Relaxed surfaces of ZnBeO2 (Pna21)

Miller indices refer to the conventional cell with roughly a = 4.9 Å, b = 6.1 Å, c = 4.8 Å. A slab's termination, or an adsorbate's site, needn't be the most stable one. Unless it was free, the lattice is the bulk crystal's, which may come from another functional.

A (100) slab (8 Be, 16 O and 8 Zn atoms), relaxed in r2SCAN:
32
Lattice="4.7818 0 0 0 5.9659 0 0 0 22.6198" pbc="T T F"
O 4.34 3.883 7.033
Zn 2.487 3.785 7.238
O 3.977 0.562 7.317
Be 2.5 0.714 7.534
Be 4.746 5.222 7.81
O 1.622 5.409 7.777
Zn 4.749 2.214 7.859
O 1.935 2.09 8.055
O 4.33 5.051 9.519
Be 2.389 2.249 9.727
Zn 2.368 5.206 9.67
O 4.011 2.414 9.779
O 1.62 3.546 10.32
Be 4.757 3.725 10.389
Zn 4.743 0.746 10.461
O 1.937 0.914 10.592
O 4.328 3.897 12.028
Be 2.366 0.742 12.231
Zn 2.352 3.729 12.159
O 4.011 0.563 12.3
O 1.62 5.397 12.841
Zn 4.759 2.223 12.95
Be 4.78 5.232 12.893
O 1.939 2.068 13.1
O 4.326 5.073 14.565
Be 2.355 2.239 14.809
O 4.013 2.426 14.842
Zn 2.358 5.197 14.761
Be 0.109 3.697 15.086
O 1.586 3.545 15.303
Zn 0.096 0.802 15.381
O 1.949 0.9 15.586
